Relaxed point defects in Cu3AsS4 (I-42m)

Each is one defect in a periodic cell, named by the atoms that it adds and removes. Nearby atoms may have rearranged, and its site needn't be the most stable one. Unless it was free, the lattice is the bulk crystal's, which may come from another functional.

One Cu vacancy (As6Cu17S24), relaxed in r2SCAN:
47
Lattice="2.6301 -7.8902 -5.2401 2.6301 7.8902 -5.2401 7.8902 -2.6301 5.2401" pbc="T T T"
Cu 5.245 -2.627 -7.897
S 3.977 -3.956 -6.558
S 6.561 -1.29 -6.597
S 3.961 1.3 -6.586
Cu 7.899 -2.609 -5.268
As 5.261 0 -5.259
As 5.26 -5.256 -5.205
Cu 2.634 -2.633 -5.242
Cu 7.897 2.639 -5.221
S 3.978 -6.539 -3.983
S 11.799 -3.984 -3.97
S 6.59 -3.928 -3.93
S 3.957 -1.292 -3.919
S 9.224 -1.282 -3.942
S 6.555 1.3 -3.919
S 3.967 3.954 -3.937
Cu 5.256 -7.862 -2.667
Cu 2.65 -5.267 -2.663
Cu 10.529 -2.645 -2.663
Cu 7.891 -5.254 -2.616
Cu 5.259 -2.63 -2.624
Cu 2.617 -0.024 -2.586
Cu 7.894 0.004 -2.622
Cu 5.258 2.635 -2.614
Cu 10.538 2.629 -2.584
S 9.174 -9.178 -1.262
S 6.565 -6.571 -1.325
S 3.946 -3.956 -1.328
S 9.2 -3.92 -1.323
S 1.345 -1.352 -1.269
S 6.59 -1.33 -1.315
S 3.925 1.337 -1.311
S 9.178 1.328 -1.304
S 6.598 3.919 -1.316
As 7.898 -7.883 -0.043
As 2.627 -2.633 -0.041
As 7.891 -2.634 0.014
Cu 5.244 -0.008 0.003
Cu 10.518 -0.014 -0.003
As 7.884 2.625 0.046
S 9.179 -6.582 1.314
S 3.926 -1.352 1.315
S 9.189 -1.333 1.34
S 6.569 1.298 1.337
S 6.594 -3.927 1.351
Cu 5.267 -2.606 2.652
Cu 7.873 -0.013 2.662
